Relaxed crystal structures

ZrSi2N4 (P-3m1), relaxed in r2SCAN:
{"group": "P-3m1", "cell": {"a": 3.045, "c": 9.83}, "sites": [["Zr", "1a", 0, 0, 0], ["N", "2d", "1/3", "2/3", 0.1258], ["Si", "2d", "1/3", "2/3", 0.3028], ["N", "2d", "2/3", "1/3", 0.3495]]}

ZrSi2N4 (R-3m), relaxed in r2SCAN:
{"group": "R-3m", "cell": {"a": 3.063, "c": 29.141}, "sites": [["Zr", "3a", 0, 0, 0], ["N", "6c", 0, 0, 0.2917], ["Si", "6c", 0, 0, 0.2323], ["N", "6c", 0, 0, 0.1164]]}

ThZr2N4 (Pnma), relaxed in r2SCAN:
{"group": "Pnma", "cell": {"a": 9.842, "b": 3.317, "c": 11.552}, "sites": [["Th", "4c", 0.7547, 0.25, 0.6516], ["Zr", "4c", 0.4242, 0.25, 0.1118], ["Zr", "4c", 0.4223, 0.25, 0.607], ["N", "4c", 0.2096, 0.25, 0.1773], ["N", "4c", 0.1291, 0.25, 0.4682], ["N", "4c", 0.5234, 0.25, 0.7845], ["N", "4c", 0.4226, 0.25, 0.4219]]}

MgZrN2 (P3m1), relaxed in r2SCAN:
{"group": "P3m1", "cell": {"a": 3.283, "c": 5.444}, "sites": [["Zr", "1a", 0, 0, 0], ["N", "1b", "1/3", "2/3", 0.1784], ["Mg", "1b", "1/3", "2/3", 0.5502], ["N", "1c", "2/3", "1/3", 0.7415]]}

Li2ZrN2 (P63mc), relaxed in r2SCAN:
{"group": "P6_3mc", "cell": {"a": 3.259, "c": 11.299}, "sites": [["Zr", "2b", "1/3", "2/3", 0], ["N", "2a", 0, 0, 0.1106], ["N", "2b", "1/3", "2/3", 0.3905], ["Li", "2a", 0, 0, 0.3159], ["Li", "2b", "1/3", "2/3", 0.2121]]}

Li17Zr9N17 (R3m), relaxed in r2SCAN:
{"group": "R3m", "cell": {"a": 9.859, "c": 16.207}, "sites": [["Zr", "9b", 0.8836, 0.1164, 0.9942], ["Zr", "9b", 0.2233, 0.7767, -0.003], ["Zr", "9b", 0.5548, 0.4452, 0.0047], ["N", "3a", 0, 0, 0.4072], ["N", "3a", 0, 0, 0.7438], ["N", "18c", 0.3318, 0.0016, 0.075], ["N", "9b", 0.1106, 0.8894, 0.9261], ["N", "9b", 0.4485, 0.5515, 0.9291], ["N", "9b", 0.778, 0.222, 0.9258], ["Li", "3a", 0, 0, 0.5411], ["Li", "3a", 0, 0, 0.8718], ["Li", "18c", 0.3278, -0.0076, 0.2037], ["Li", "9b", 0.1002, 0.8998, 0.1345], ["Li", "9b", 0.4426, 0.5574, 0.1277], ["Li", "9b", 0.78, 0.22, 0.1304]]}

Li23Zr12N23 (R3), relaxed in r2SCAN:
{"group": "R3", "cell": {"a": 11.383, "c": 16.218}, "sites": [["Zr", "9b", 0.0006, 0.1762, 0.995], ["Zr", "9b", 0.0002, 0.6706, 0.0065], ["Zr", "9b", 0.3363, 0.8304, -0.0053], ["Zr", "9b", 0.6632, 0.4966, 0.0007], ["N", "3a", 0, 0, 0.4056], ["N", "3a", 0, 0, 0.7426], ["N", "9b", 0.1661, 0.8355, 0.0752], ["N", "9b", 0.3314, 0.1627, 0.0754], ["N", "9b", 0.5018, 0, 0.0755], ["N", "9b", -0.0005, 0.8353, 0.9273], ["N", "9b", 0.0003, 0.334, 0.925], ["N", "9b", 0.6676, 0.1692, 0.9267], ["N", "9b", 0.3326, 0.4937, 0.9287], ["Li", "3a", 0, 0, 0.5399], ["Li", "3a", 0, 0, 0.8753], ["Li", "9b", 0.1609, 0.825, 0.2051], ["Li", "9b", 0.3318, 0.1709, 0.2034], ["Li", "9b", 0.5015, -0.0041, 0.2046], ["Li", "9b", 0.0017, 0.854, 0.137], ["Li", "9b", 0.0029, 0.3348, 0.128], ["Li", "9b", 0.6668, 0.1695, 0.1299], ["Li", "9b", 0.3321, 0.5033, 0.127]]}

Li23Zr12N23 (P1), relaxed in r2SCAN:
{"group": "P1", "cell": {"a": 8.522, "b": 8.518, "c": 8.509, "alpha": 83.84, "beta": 83.91, "gamma": 83.85}, "sites": [["Zr", "1a", 0.996, 0.171, 0.819], ["Zr", "1a", 0.1768, 0.8287, 1.0072], ["Zr", "1a", 0.8266, 1.0039, 0.18], ["Zr", "1a", 0.0084, 0.6854, 0.3421], ["Zr", "1a", 0.6727, 0.3407, 0.005], ["Zr", "1a", 0.3348, 0.0088, 0.6723], ["Zr", "1a", 0.3342, 0.4996, 0.1726], ["Zr", "1a", 0.5019, 0.176, 0.3417], ["Zr", "1a", 0.171, 0.344, 0.5036], ["Zr", "1a", 0.6613, 0.8376, 0.504], ["Zr", "1a", 0.836, 0.5117, 0.67], ["Zr", "1a", 0.505, 0.6733, 0.8392], ["N", "1a", 0.412, 0.4162, 0.413], ["N", "1a", 0.7417, 0.7486, 0.7472], ["N", "1a", 0.2469, 0.7396, 0.2422], ["N", "1a", 0.7469, 0.2472, 0.246], ["N", "1a", 0.2418, 0.2491, 0.7467], ["N", "1a", 0.4096, 0.9141, 0.9162], ["N", "1a", 0.8993, 0.9134, 0.4145], ["N", "1a", 0.9089, 0.4157, 0.9114], ["N", "1a", 0.5798, 0.5799, 0.0783], ["N", "1a", 0.5759, 0.0822, 0.5814], ["N", "1a", 0.0766, 0.5862, 0.58], ["N", "1a", 0.9319, 0.7713, 0.0995], ["N", "1a", 0.7651, 0.0988, 0.93], ["N", "1a", 0.0945, 0.9338, 0.767], ["N", "1a", 0.9277, 0.2681, 0.594], ["N", "1a", 0.2597, 0.6011, 0.9309], ["N", "1a", 0.5959, 0.9343, 0.2611], ["N", "1a", 0.5938, 0.4335, 0.7638], ["N", "1a", 0.4251, 0.7666, 0.5984], ["N", "1a", 0.7599, 0.6003, 0.4311], ["N", "1a", 0.2684, 0.1078, 0.4357], ["N", "1a", 0.096, 0.431, 0.2645], ["N", "1a", 0.4284, 0.2637, 0.0978], ["Li", "1a", 0.5414, 0.543, 0.545], ["Li", "1a", 0.8769, 0.8795, 0.8838], ["Li", "1a", 0.34, 0.8955, 0.3635], ["Li", "1a", 0.8767, 0.3822, 0.3748], ["Li", "1a", 0.3749, 0.3803, 0.876], ["Li", "1a", 0.5388, 0.0455, 0.0441], ["Li", "1a", 0.0555, 0.0383, 0.4978], ["Li", "1a", 0.0391, 0.546, 0.0473], ["Li", "1a", 0.7126, 0.7079, 0.2105], ["Li", "1a", 0.701, 0.2159, 0.7091], ["Li", "1a", 0.2059, 0.7128, 0.7083], ["Li", "1a", 0.205, 0.1933, 0.2212], ["Li", "1a", 0.9632, 0.308, 0.1294], ["Li", "1a", 0.3012, 0.1402, 0.9603], ["Li", "1a", 0.1279, 0.4661, 0.803], ["Li", "1a", 0.4676, 0.7963, 0.137], ["Li", "1a", 0.7964, 0.1335, 0.4711], ["Li", "1a", 0.7979, 0.6355, 0.9649], ["Li", "1a", 0.6326, 0.9681, 0.7996], ["Li", "1a", 0.957, 0.8116, 0.6368], ["Li", "1a", 0.4611, 0.3025, 0.6346], ["Li", "1a", 0.3045, 0.6374, 0.4636], ["Li", "1a", 0.6314, 0.4689, 0.2999]]}
